Relaxed point defects in CsAlTe2 (C2/c)

Each is one defect in a periodic cell, named by the atoms that it adds and removes. Nearby atoms may have rearranged, and its site needn't be the most stable one. Unless it was free, the lattice is the bulk crystal's, which may come from another functional.

Mg in place of one Al atom (Al11Cs12MgTe24, charge +1), relaxed in r2SCAN+rVV10:
48
Lattice="0 13.251 0 1.2191 6.6255 -11.9317 -12.154 6.6255 0.1141" pbc="T T T"
Te -1.636 14.751 -11.376
Te -5.514 21.326 -11.187
Te -10.329 14.655 -10.994
Al -3.557 13.204 -10.499
Cs -3.711 17.972 -10.491
Cs 0.548 11.694 -10.448
Mg 0.569 18.753 -10.429
Al -7.486 19.835 -10.262
Cs -7.35 11.341 -10.246
Te -0.699 8.027 -9.766
Te -5.549 14.674 -9.588
Te -9.444 21.351 -9.406
Te -2.928 11.739 -8.418
Te -6.91 18.418 -8.139
Te -10.641 11.489 -7.889
Al -4.839 13.298 -7.453
Al -0.331 6.583 -7.437
Cs -4.988 8.501 -7.373
Cs -0.819 15.053 -7.407
Cs -8.772 15.066 -7.306
Al -8.863 19.945 -7.249
Te -2.606 18.675 -6.884
Te -6.736 11.803 -6.448
Te -10.752 18.405 -6.293
Te 0.015 8.145 -5.38
Te -4.228 14.842 -5.419
Te -8.288 8.173 -5.155
Cs -2.176 11.445 -4.676
Al -2.027 6.675 -4.613
Al -6.12 13.318 -4.411
Cs -6.179 18.112 -4.402
Al -10.226 19.932 -4.211
Cs -10.119 11.448 -4.141
Te -3.994 8.139 -3.691
Te -0.146 14.739 -3.574
Te -8.05 14.806 -3.419
Te -1.467 5.184 -2.514
Te -5.47 11.838 -2.356
Te -9.609 18.721 -1.926
Al -3.398 6.686 -1.585
Cs -7.21 8.525 -1.472
Cs -3.449 15.083 -1.518
Al -7.411 13.292 -1.374
Cs -11.391 15.059 -1.42
Al -11.913 19.829 -1.388
Te -1.575 11.46 -0.92
Te -5.337 5.146 -0.683
Te -9.305 11.718 -0.4

Mg in place of one Al atom (Al11Cs12MgTe24, atomic moments summing to 0.6 μB), relaxed in r2SCAN+rVV10:
48
Lattice="0 13.251 0 1.2191 6.6255 -11.9317 -12.154 6.6255 0.1141" pbc="T T T"
Te -1.606 14.758 -11.323
Te -9.953 14.718 -11.209
Te -5.569 21.387 -11.229
Cs 0.534 11.575 -10.431
Al -3.541 13.223 -10.449
Cs -3.546 18.078 -10.435
Mg 0.561 19.236 -10.433
Cs -7.527 11.443 -10.303
Al -7.502 19.849 -10.312
Te -1.117 8.062 -9.552
Te -5.511 14.723 -9.546
Te -9.476 21.348 -9.458
Te -2.895 11.787 -8.354
Te -6.888 18.418 -8.207
Te -10.812 11.558 -7.943
Al -0.56 6.591 -7.417
Cs -4.796 8.463 -7.406
Al -4.83 13.318 -7.424
Cs -8.893 15.015 -7.396
Cs -0.786 15.026 -7.42
Al -8.85 19.932 -7.333
Te -2.684 18.481 -6.644
Te -6.729 11.779 -6.479
Te -10.755 18.378 -6.409
Te -4.214 14.81 -5.354
Te -0.087 8.121 -5.33
Te -8.252 8.155 -5.248
Cs -2.138 11.444 -4.589
Al -2.066 6.62 -4.495
Al -6.121 13.268 -4.411
Cs -6.17 18.102 -4.407
Al -10.182 19.88 -4.325
Cs -10.166 11.442 -4.223
Te -4.032 8.114 -3.606
Te -0.051 14.709 -3.63
Te -8.074 14.765 -3.495
Te -1.456 5.167 -2.388
Te -5.472 11.824 -2.32
Te -9.533 18.528 -2.157
Al -3.407 6.68 -1.501
Cs -7.369 8.479 -1.447
Al -7.422 13.315 -1.403
Cs -11.409 15.028 -1.411
Cs -3.318 15.029 -1.431
Al -11.69 19.846 -1.407
Te -1.402 11.527 -0.873
Te -5.333 5.129 -0.609
Te -9.32 11.746 -0.461

Mg in place of one Al atom (Al31Cs32MgTe64, charge -1), relaxed in r2SCAN+rVV10:
128
Lattice="-5.2704 13.251 11.9697 -5.2704 -13.251 11.9697 8.2998 0 17.8025" pbc="T T T"
Te -0.01 -1.56 3.757
Cs -1.969 -4.794 4.492
Al -1.963 0.009 4.475
Te -1.358 1.477 6.616
Cs 0.757 -1.792 7.46
Al -3.294 -0.047 7.481
Te -1.181 -5.14 8.328
Te -2.675 -1.495 9.597
Al -0.559 -6.574 10.436
Al 3.492 0.052 10.398
Cs -0.556 1.785 10.416
Cs -4.605 -4.839 10.475
Al -4.613 0.032 10.475
Cs -4.602 8.449 10.465
Te -2.489 -8.101 11.326
Te 1.558 -1.486 11.29
Te -2.492 5.125 11.328
Te -3.901 -11.737 12.474
Te 0.071 -5.13 12.541
Te 4.109 1.492 12.505
Te -3.99 1.487 12.575
Al -1.876 -6.662 13.424
Cs -1.875 -1.799 13.427
Al 2.17 -0.038 13.392
Cs 2.171 4.821 13.399
Al -1.883 6.581 13.427
Al -5.929 -0.046 13.462
Te -3.83 -5.152 14.318
Te 0.219 1.485 14.272
Te -3.823 8.102 14.323
Te -1.254 -8.115 15.523
Te 2.786 -1.484 15.488
Te -1.247 5.135 15.526
Te -5.296 -1.493 15.558
Cs -3.257 -11.501 16.344
Al -3.197 -6.591 16.418
Cs 0.866 -4.825 16.388
Al 0.848 0.042 16.376
Cs 4.997 1.745 16.412
Cs -3.193 1.79 16.422
Al -3.193 6.662 16.42
Cs -7.242 -4.841 16.454
Te 2.978 5.129 17.242
Te -5.126 -8.125 17.318
Te -1.091 -1.49 17.273
Te -5.132 5.133 17.317
Te -2.574 -5.138 18.516
Te -6.613 1.48 18.535
Te 1.466 1.494 18.468
Te -2.565 8.107 18.519
Cs 3.657 -1.769 19.333
Mg 7.641 -0.103 19.296
Al 3.586 6.59 19.339
Cs -0.467 -8.43 19.367
Al -4.509 -6.674 19.413
Cs -4.525 -1.793 19.423
Al -8.561 -0.051 19.445
Al -0.464 -0.035 19.369
Cs -0.462 4.825 19.379
Al -4.508 6.585 19.414
Te 1.653 -5.136 20.229
Te 1.635 8.117 20.22
Te -2.398 -11.761 20.259
Te -6.453 -5.154 20.303
Te -2.407 1.486 20.272
Te 5.606 1.507 20.281
Te 4.204 5.157 21.442
Te -3.88 -8.114 21.517
Te -7.91 -1.502 21.512
Te 0.16 -1.488 21.464
Te -3.889 5.142 21.517
Te 0.156 11.766 21.474
Al 2.269 -6.589 22.327
Cs 2.316 1.785 22.318
Al 2.27 6.68 22.327
Al -5.827 -6.59 22.408
Cs -1.775 -4.828 22.367
Al -1.781 0.032 22.367
Cs -5.868 1.786 22.413
Cs -1.775 8.426 22.367
Te 0.326 -8.116 23.22
Te 4.362 -1.507 23.221
Te 0.334 5.141 23.217
Te -3.719 -1.494 23.269
Te 2.892 -5.145 24.426
Te 2.888 8.118 24.433
Te -5.222 -5.13 24.503
Te -1.154 1.485 24.462
Al 0.954 -6.67 25.321
Cs 0.965 -1.793 25.306
Cs 5.004 4.808 25.277
Al 0.95 6.586 25.32
Cs 0.948 11.455 25.308
Cs -7.239 -1.767 25.398
Al -3.096 -0.04 25.363
Cs -3.105 4.824 25.355
Te -0.988 -5.142 26.217
Te 3.053 1.479 26.192
Te -0.997 8.104 26.214
Te -5.03 1.484 26.264
Te 1.58 -8.117 27.417
Te 1.58 5.14 27.419
Te -2.458 -1.488 27.459
Al -0.358 -6.591 28.316
Cs -4.414 -4.827 28.344
Cs -0.356 1.791 28.309
Al -0.364 6.663 28.315
Al -4.401 0.039 28.358
Te 1.741 11.669 29.006
Te -6.337 -1.489 29.246
Te 1.746 -1.5 29.172
Te -2.304 5.131 29.208
Te 0.262 -5.141 30.413
Te 0.257 8.11 30.409
Te -3.782 1.49 30.458
Cs 2.36 -8.536 31.269
Cs -1.691 -1.798 31.303
Al -5.728 -0.038 31.341
Cs 2.365 4.832 31.269
Al -1.678 6.584 31.306
Te 0.428 1.482 32.151
Te -1.061 5.134 33.406
Al 1.055 0.031 34.252
Cs -2.993 1.785 34.314
Te -0.875 -1.505 35.135
Cs -0.27 4.807 37.26
Te -2.206 1.464 38.109
Al -1.593 0.005 40.254
